Relaxed structures: Pm-3m ZrIr3(111) on Fm-3m CoSi2(111)

3 cells of ZrIr3(111) on 7 of CoSi2(111), with [1-21] along [2-31]; the film is strained by +2.8% and +2.8% in the plane and −1.1% along its normal. The learned potential PET-MAD placed the film on the substrate, for up to three pairs of terminations. DFT then relaxed up to 6 Å on each side of the interface, with the rest of the substrate held and the rest of the film rigid, and the same atoms of each slab alone.

The interface (28 Co, 54 Ir, 56 Si and 18 Zr atoms), relaxed in r2SCAN+rVV10:
156
Lattice="-1.8766 9.7513 0 -7.5065 -6.5009 0 0 0 38.4" pbc="T T F"
Si -7.512 -4.333 7.402
Si -5.635 -1.082 7.402
Si -1.882 -1.083 7.402
Si -7.512 2.168 7.402
Si -3.759 2.168 7.402
Si -5.635 5.418 7.402
Si -1.882 5.418 7.402
Co -5.634 -3.252 8.019
Co -7.511 -0.002 8.019
Co -3.757 -0.002 8.019
Co -0.004 -0.002 8.019
Co -5.634 3.248 8.019
Co -1.881 3.248 8.019
Co -3.757 6.499 8.019
Si -7.51 -2.167 8.796
Si -3.757 -2.167 8.796
Si -5.634 1.083 8.796
Si -1.881 1.083 8.796
Si -7.51 4.333 8.796
Si -3.757 4.333 8.796
Si -1.881 7.584 8.796
Si -5.633 -3.249 10.319
Si -7.509 0.002 10.319
Si -3.756 0.001 10.319
Si -0.003 0.001 10.319
Si -5.633 3.252 10.319
Si -1.879 3.252 10.319
Si -3.756 6.502 10.319
Co -7.513 -2.167 11.092
Co -3.76 -2.167 11.092
Co -5.637 1.084 11.092
Co -1.883 1.084 11.092
Co -7.513 4.334 11.092
Co -3.76 4.334 11.092
Co -1.883 7.585 11.092
Si -7.51 -4.333 11.859
Si -5.633 -1.083 11.859
Si -1.88 -1.083 11.859
Si -7.51 2.168 11.859
Si -3.757 2.168 11.859
Si -5.633 5.418 11.859
Si -1.88 5.418 11.859
Si -7.516 -2.191 13.39
Si -3.775 -2.151 13.39
Si -5.664 1.054 13.388
Si -1.839 1.072 13.392
Si -7.491 4.338 13.392
Si -3.771 4.377 13.386
Si -1.881 7.584 13.39
Co -3.758 2.172 14.061
Co -1.867 5.443 14.148
Co -7.458 -4.351 14.229
Co -5.675 -1.12 14.212
Co -1.866 -1.103 14.156
Co -7.537 2.166 14.154
Co -5.642 5.472 14.213
Si -3.767 0.008 14.808
Si -5.633 3.261 14.811
Si -1.886 3.255 14.803
Si -7.51 0.016 14.981
Si -0.013 -0.006 14.989
Si -3.743 6.501 14.98
Si -5.63 -3.245 15.07
Si -3.75 2.166 16.267
Si -1.868 -1.107 16.42
Si -7.525 2.169 16.419
Si -1.857 5.433 16.413
Si -7.421 -4.37 16.527
Si -5.689 -1.133 16.512
Si -5.64 5.497 16.507
Co -3.812 -0.018 17.031
Co -1.818 3.209 17.023
Co -5.618 3.319 17.034
Co -0.094 -0.029 17.374
Co -7.47 0.088 17.359
Co -3.692 6.426 17.36
Co -5.619 -3.256 17.671
Si -2.105 1.14 17.833
Si -5.464 1.261 17.832
Si -3.672 4.1 17.829
Si -7.666 -2.089 17.908
Si -3.597 -2.052 17.913
Si -7.493 4.146 17.913
Si -1.868 7.572 18.034
Ir -3.435 0.438 19.734
Ir -8.086 2.242 19.727
Ir -5.389 2.756 19.738
Ir -2.397 3.288 19.732
Ir -1.5 5.881 19.733
Ir -3.517 8.11 19.718
Ir -7.118 -2.777 19.993
Ir -4.456 -2.205 19.997
Zr -6.268 -0.09 19.972
Zr -0.531 1.096 19.975
Ir -7.156 4.961 19.996
Zr -4.422 5.471 19.972
Zr -3.743 2.161 21.957
Zr -1.869 7.578 22.006
Ir -7.518 -1.085 22.11
Ir -4.67 -0.526 22.113
Ir -1.878 0.001 22.052
Ir -6.55 1.619 22.05
Ir -0.953 2.691 22.116
Ir -8.424 3.761 22.105
Ir -5.594 4.309 22.116
Ir -2.805 4.859 22.053
Ir -4.667 7.053 22.108
Zr -5.62 -3.26 22.269
Ir -7.821 0.543 24.318
Ir -4.989 1.098 24.318
Ir -2.192 1.607 24.321
Ir -4.04 3.764 24.322
Ir -3.094 6.501 24.316
Ir -2.18 9.178 24.317
Ir -6.884 -4.374 24.365
Ir -5.947 -1.607 24.363
Zr -3.113 -1.082 24.36
Zr -6.863 3.231 24.359
Zr -1.252 4.321 24.36
Ir -5.899 5.95 24.365
Ir -7.179 -2.719 26.584
Ir -4.366 -2.179 26.583
Zr -6.241 -0.01 26.584
Ir -3.427 0.531 26.583
Zr -0.611 1.073 26.584
Ir -8.12 2.155 26.583
Ir -5.302 2.699 26.584
Ir -2.49 3.239 26.583
Ir -7.18 4.865 26.583
Zr -4.365 5.407 26.584
Ir -1.55 5.949 26.583
Ir -3.426 8.116 26.584
Ir -7.502 -1.102 28.845
Ir -4.666 -0.557 28.845
Ir -1.872 -0.018 28.845
Ir -6.557 1.626 28.845
Ir -0.927 2.709 28.845
Ir -8.419 3.777 28.845
Ir -5.625 4.316 28.845
Ir -2.789 4.86 28.845
Ir -4.68 7.043 28.845
Zr -5.618 -3.259 28.861
Zr -3.741 2.159 28.861
Zr -1.864 7.576 28.861
Ir -6.869 -4.349 31.019
Ir -5.925 -1.639 31.021
Zr -3.113 -1.093 31.008
Ir -7.799 0.53 31.02
Ir -4.992 1.069 31.019
Ir -2.169 1.613 31.02
Zr -6.866 3.241 31.008
Ir -4.049 3.779 31.021
Zr -1.236 4.324 31.008
Ir -5.922 5.947 31.02
Ir -3.116 6.486 31.019
Ir -2.172 9.196 31.021

The strained slab of Pm-3m ZrIr3(111) alone (54 Ir and 18 Zr atoms), relaxed in r2SCAN+rVV10:
72
Lattice="-1.8766 9.7513 0 -7.5065 -6.5009 0 0 0 25.6" pbc="T T F"
Zr -6.272 -0.01 7.224
Zr -0.643 1.073 7.224
Zr -4.396 5.407 7.225
Ir -7.17 -2.733 7.276
Ir -4.394 -2.18 7.28
Ir -3.455 0.533 7.28
Ir -8.148 2.153 7.28
Ir -5.293 2.684 7.276
Ir -2.518 3.237 7.28
Ir -7.209 4.867 7.28
Ir -1.578 5.95 7.28
Ir -3.416 8.101 7.276
Zr -5.632 -3.266 9.446
Ir -7.482 -1.075 9.416
Ir -4.726 -0.546 9.417
Ir -1.852 0.009 9.416
Ir -6.564 1.574 9.417
Zr -3.755 2.152 9.446
Ir -0.934 2.658 9.417
Ir -8.479 3.788 9.417
Ir -5.605 4.343 9.416
Ir -2.85 4.872 9.417
Ir -4.687 6.992 9.417
Zr -1.879 7.569 9.446
Ir -6.883 -4.357 11.677
Ir -5.94 -1.634 11.677
Zr -3.124 -1.101 11.687
Ir -7.813 0.524 11.68
Ir -5.007 1.061 11.677
Ir -2.183 1.607 11.68
Zr -6.877 3.233 11.687
Ir -4.064 3.783 11.677
Zr -1.247 4.317 11.686
Ir -5.936 5.941 11.68
Ir -3.13 6.478 11.677
Ir -2.187 9.201 11.677
Ir -7.191 -2.725 13.923
Ir -4.378 -2.184 13.922
Zr -6.254 -0.016 13.922
Ir -3.439 0.525 13.922
Zr -0.624 1.067 13.922
Ir -8.132 2.15 13.922
Ir -5.315 2.693 13.923
Ir -2.502 3.233 13.922
Ir -7.192 4.859 13.922
Zr -4.377 5.401 13.922
Ir -1.562 5.943 13.922
Ir -3.438 8.11 13.923
Zr -5.63 -3.265 16.2
Ir -7.514 -1.108 16.183
Ir -4.678 -0.563 16.183
Ir -1.884 -0.024 16.183
Ir -6.569 1.62 16.183
Zr -3.753 2.153 16.2
Ir -0.939 2.703 16.183
Ir -8.431 3.771 16.183
Ir -5.638 4.31 16.183
Ir -2.802 4.854 16.183
Ir -4.693 7.037 16.183
Zr -1.877 7.57 16.2
Zr -3.125 -1.099 18.347
Zr -6.879 3.235 18.347
Zr -1.249 4.318 18.347
Ir -6.881 -4.354 18.358
Ir -5.938 -1.645 18.36
Ir -7.811 0.524 18.358
Ir -5.005 1.063 18.358
Ir -2.181 1.607 18.358
Ir -4.061 3.773 18.36
Ir -5.934 5.941 18.358
Ir -3.128 6.48 18.358
Ir -2.184 9.19 18.36
